Relaxed crystal structures

Rb2CuI3 (Pnma), relaxed in r2SCAN:
{"group": "Pnma", "cell": {"a": 14.077, "b": 4.656, "c": 14.706}, "sites": [["Rb", "4c", 0.1765, 0.25, 0.476], ["Rb", "4c", 0.5152, 0.25, 0.6768], ["Cu", "4c", 0.2567, 0.25, 0.1867], ["I", "4c", 0.1355, 0.25, 0.0512], ["I", "4c", 0.4359, 0.25, 0.1363], ["I", "4c", 0.2743, 0.25, 0.7784]]}

RbCuZnTe2 (I-4m2), relaxed in r2SCAN:
{"group": "I-4m2", "cell": {"a": 4.302, "c": 15.384}, "sites": [["Rb", "2a", 0, 0, 0], ["Cu", "2c", 0, 0.5, 0.25], ["Zn", "2d", 0, 0.5, 0.75], ["Te", "4e", 0, 0, 0.3547]]}

RbCuZnTe2 (Cm), no spin, relaxed in r2SCAN:
{"group": "Cm", "cell": {"a": 15.776, "b": 4.301, "c": 4.319, "beta": 103.37}, "sites": [["Rb", "2a", 0, 0, 0], ["Cu", "2a", 0.2479, 0, 0.8087], ["Zn", "2a", 0.7505, 0, 0.2165], ["Te", "2a", 0.3539, 0, 0.3767], ["Te", "2a", 0.6461, 0, 0.627]]}

RbKCu2Te2 (P-3m1), relaxed in r2SCAN:
{"group": "P-3m1", "cell": {"a": 4.453, "c": 10.41}, "sites": [["K", "1a", 0, 0, 0], ["Rb", "1b", 0, 0, 0.5], ["Cu", "2d", "1/3", "2/3", 0.2406], ["Te", "2d", "1/3", "2/3", 0.7588]]}

RbNaCu2Te2 (P-3m1), relaxed in r2SCAN:
{"group": "P-3m1", "cell": {"a": 4.43, "c": 9.611}, "sites": [["Na", "1a", 0, 0, 0], ["Rb", "1b", 0, 0, 0.5], ["Cu", "2d", "1/3", "2/3", 0.2111], ["Te", "2d", "1/3", "2/3", 0.7795]]}

RbKCu2Te2 (Cm), relaxed in r2SCAN:
{"group": "Cm", "cell": {"a": 13.786, "b": 4.342, "c": 6.438, "beta": 102.01}, "sites": [["Rb", "2a", 0.0985, 0, 0.3013], ["K", "2a", 0.9018, 0, 0.6974], ["Cu", "2a", 0.2203, 0, 0.9179], ["Cu", "2a", 0.785, 0, 0.0858], ["Te", "2a", 0.3737, 0, 0.2348], ["Te", "2a", 0.6287, 0, 0.7762]]}

RbKCu2Te2 (P2/m), relaxed in r2SCAN:
{"group": "P2/m", "cell": {"a": 13.725, "b": 4.342, "c": 6.458, "beta": 101.97}, "sites": [["K", "2m", 0.0974, 0, 0.3055], ["Rb", "2n", 0.5986, 0.5, 0.299], ["Cu", "2m", 0.2104, 0, 0.9136], ["Cu", "2n", 0.725, 0.5, 0.9186], ["Te", "2m", 0.3663, 0, 0.2252], ["Te", "2n", 0.8784, 0.5, 0.2347]]}
